Relaxed surfaces of Ti2MoB6 (P6/mmm)

Miller indices refer to the conventional cell with roughly a = 5.3 Å, c = 3.2 Å. A slab's termination, or an adsorbate's site, needn't be the most stable one. Unless it was free, the lattice is the bulk crystal's, which may come from another functional.

A (11-21) slab (24 B, 4 Mo and 8 Ti atoms), relaxed in RPBE:
36
Lattice="6.2094 0 0 -0.602 6.1802 0 0 0 21.5428" pbc="T T F"
B 3.887 2.036 7.432
B 1.649 4.066 7.432
B 5.543 6.109 7.408
Ti 2.255 0.198 7.745
Ti -0.022 2.263 7.745
B 4.602 0.532 7.81
Mo 3.933 4.335 7.844
B 0.083 4.632 7.81
B 2.323 2.56 7.853
B 1.595 1.758 9.37
B 5.552 3.808 9.397
B 3.252 5.895 9.397
Ti 3.942 2.066 9.772
Ti 1.674 4.124 9.772
Mo 5.598 6.17 9.751
B 2.35 0.31 10.066
B 0.081 2.369 10.066
B 4.014 4.424 10.085
B 5.528 1.529 11.477
B 3.262 3.595 11.458
B 0.986 5.65 11.477
Mo 1.677 1.849 11.792
Ti 5.602 3.895 11.771
Ti 3.334 5.953 11.771
B 4.024 2.124 12.145
B 1.723 4.211 12.145
B 0.073 0.081 12.173
B 3.275 1.307 13.733
B 0.983 3.387 13.733
Mo 3.343 3.684 13.699
B 4.953 5.459 13.69
Ti 5.623 1.641 13.798
Ti 1.088 5.756 13.798
B 1.733 1.91 14.135
B 5.626 3.953 14.111
B 3.389 5.983 14.111

A (11-21) slab with Cl added as an adsorbate (24 B, 1 Cl, 4 Mo and 8 Ti atoms), relaxed in RPBE with the first 18 atoms held:
37
Lattice="6.2094 0 0 -0.602 6.1802 0 0 0 21.5428" pbc="T T F"
B 3.887 2.036 6.182
B 1.649 4.066 6.182
B 5.543 6.109 6.158
Ti 2.255 0.198 6.495
Ti -0.022 2.263 6.495
B 4.602 0.532 6.56
B 2.323 2.56 6.603
Mo 3.933 4.335 6.594
B 0.083 4.632 6.56
B 1.595 1.758 8.12
B 5.552 3.808 8.147
B 3.252 5.895 8.147
Ti 3.942 2.066 8.522
Ti 1.674 4.124 8.522
Mo 5.598 6.17 8.501
B 2.35 0.31 8.816
B 0.081 2.369 8.816
B 4.014 4.424 8.835
B 5.532 1.531 10.224
B 3.268 3.602 10.205
B 0.988 5.654 10.224
Ti 5.61 3.896 10.516
Ti 3.334 5.961 10.516
Mo 1.678 1.85 10.577
B 0.076 0.083 10.926
B 4.018 2.127 10.881
B 1.728 4.206 10.881
B 3.315 1.326 12.39
B 0.998 3.428 12.39
Mo 3.378 3.723 12.442
B 4.944 5.449 12.375
Ti 5.6 1.661 12.548
Ti 1.11 5.734 12.548
B 5.645 3.967 12.858
B 3.401 6.003 12.858
B 1.856 2.045 12.964
Cl 1.06 1.168 14.502

A (11-21) slab with Cl added as an adsorbate (24 B, 1 Cl, 4 Mo and 8 Ti atoms), relaxed in RPBE with the first 18 atoms held:
37
Lattice="6.2094 0 0 -0.602 6.1802 0 0 0 21.5428" pbc="T T F"
B 3.887 2.036 6.182
B 1.649 4.066 6.182
B 5.543 6.109 6.158
Ti 2.255 0.198 6.495
Ti -0.022 2.263 6.495
B 4.602 0.532 6.56
B 2.323 2.56 6.603
Mo 3.933 4.335 6.594
B 0.083 4.632 6.56
B 1.595 1.758 8.12
B 5.552 3.808 8.147
B 3.252 5.895 8.147
Ti 3.942 2.066 8.522
Ti 1.674 4.124 8.522
Mo 5.598 6.17 8.501
B 2.35 0.31 8.816
B 0.081 2.369 8.816
B 4.014 4.424 8.835
B 5.531 1.532 10.23
B 3.264 3.593 10.201
B 0.993 5.657 10.224
Mo 1.676 1.851 10.548
Ti 5.603 3.891 10.55
Ti 3.336 5.952 10.519
B 0.078 0.072 10.916
B 4.029 2.128 10.894
B 1.725 4.216 10.901
B 3.264 1.305 12.41
B 1.012 3.406 12.418
Mo 3.322 3.692 12.444
B 4.962 5.493 12.401
Ti 1.103 5.788 12.546
Ti 5.625 1.63 12.555
B 3.397 5.999 12.843
B 1.732 1.926 12.882
B 5.717 4.049 12.951
Cl 4.957 3.25 14.541

A (11-21) slab with Cl added as an adsorbate (24 B, 1 Cl, 4 Mo and 8 Ti atoms), relaxed in RPBE with the first 18 atoms held:
37
Lattice="6.2094 0 0 -0.602 6.1802 0 0 0 21.5428" pbc="T T F"
B 3.887 2.036 6.182
B 1.649 4.066 6.182
B 5.543 6.109 6.158
Ti 2.255 0.198 6.495
Ti -0.022 2.263 6.495
B 4.602 0.532 6.56
B 2.323 2.56 6.603
Mo 3.933 4.335 6.594
B 0.083 4.632 6.56
B 1.595 1.758 8.12
B 5.552 3.808 8.147
B 3.252 5.895 8.147
Ti 3.942 2.066 8.522
Ti 1.674 4.124 8.522
Mo 5.598 6.17 8.501
B 2.35 0.31 8.816
B 0.081 2.369 8.816
B 4.014 4.424 8.835
B 5.537 1.527 10.242
B 3.266 3.594 10.205
B 0.983 5.652 10.227
Mo 1.694 1.853 10.541
Ti 5.603 3.904 10.519
Ti 3.338 5.951 10.509
B 0.074 0.095 10.94
B 4.035 2.117 10.911
B 1.722 4.215 10.903
B 3.263 1.285 12.414
Mo 3.348 3.678 12.444
B 4.932 5.447 12.375
B 0.98 3.383 12.46
Ti 1.083 5.76 12.542
Ti 5.627 1.638 12.835
B 5.633 3.977 12.833
B 3.356 5.946 12.826
B 1.751 1.915 12.866
Cl 5.465 1.444 15.11

A (11-21) slab with OH added as an adsorbate (24 B, 1 H, 4 Mo, 1 O and 8 Ti atoms), relaxed in RPBE with the first 18 atoms held:
38
Lattice="6.2094 0 0 -0.602 6.1802 0 0 0 21.5428" pbc="T T F"
B 3.887 2.036 6.182
B 1.649 4.066 6.182
B 5.543 6.109 6.158
Ti 2.255 0.198 6.495
Ti -0.022 2.263 6.495
B 4.602 0.532 6.56
B 2.323 2.56 6.603
Mo 3.933 4.335 6.594
B 0.083 4.632 6.56
B 1.595 1.758 8.12
B 5.552 3.808 8.147
B 3.252 5.895 8.147
Ti 3.942 2.066 8.522
Ti 1.674 4.124 8.522
Mo 5.598 6.17 8.501
B 2.35 0.31 8.816
B 0.081 2.369 8.816
B 4.014 4.424 8.835
B 5.532 1.531 10.223
B 3.269 3.603 10.206
B 0.987 5.654 10.224
Ti 5.61 3.895 10.517
Ti 3.333 5.961 10.517
Mo 1.681 1.852 10.589
B 0.076 0.084 10.93
B 4.019 2.128 10.876
B 1.728 4.207 10.877
B 3.319 1.325 12.373
B 0.997 3.433 12.375
Mo 3.368 3.712 12.444
B 4.937 5.442 12.384
Ti 5.598 1.657 12.546
Ti 1.106 5.734 12.547
B 5.645 3.964 12.868
B 3.398 6.003 12.868
B 1.847 2.034 12.968
O 1.088 1.202 13.987
H 1.298 1.386 14.917

A (11-21) slab with OH added as an adsorbate (24 B, 1 H, 4 Mo, 1 O and 8 Ti atoms), relaxed in RPBE with the first 18 atoms held:
38
Lattice="6.2094 0 0 -0.602 6.1802 0 0 0 21.5428" pbc="T T F"
B 3.887 2.036 6.182
B 1.649 4.066 6.182
B 5.543 6.109 6.158
Ti 2.255 0.198 6.495
Ti -0.022 2.263 6.495
B 4.602 0.532 6.56
B 2.323 2.56 6.603
Mo 3.933 4.335 6.594
B 0.083 4.632 6.56
B 1.595 1.758 8.12
B 5.552 3.808 8.147
B 3.252 5.895 8.147
Ti 3.942 2.066 8.522
Ti 1.674 4.124 8.522
Mo 5.598 6.17 8.501
B 2.35 0.31 8.816
B 0.081 2.369 8.816
B 4.014 4.424 8.835
B 5.529 1.53 10.237
B 3.262 3.59 10.194
B 0.988 5.66 10.222
Mo 1.674 1.845 10.537
Ti 3.337 5.961 10.52
Ti 5.598 3.888 10.564
B 0.075 0.068 10.925
B 4.028 2.13 10.898
B 1.729 4.221 10.89
B 3.27 1.324 12.437
B 1.016 3.414 12.367
Mo 3.299 3.717 12.415
B 4.957 5.483 12.43
Ti 1.1 5.793 12.537
Ti 5.629 1.642 12.567
B 3.389 5.999 12.849
B 1.731 1.943 12.875
B 5.719 4.022 12.993
O 5.22 3.223 14.173
H 5.839 3.242 14.926
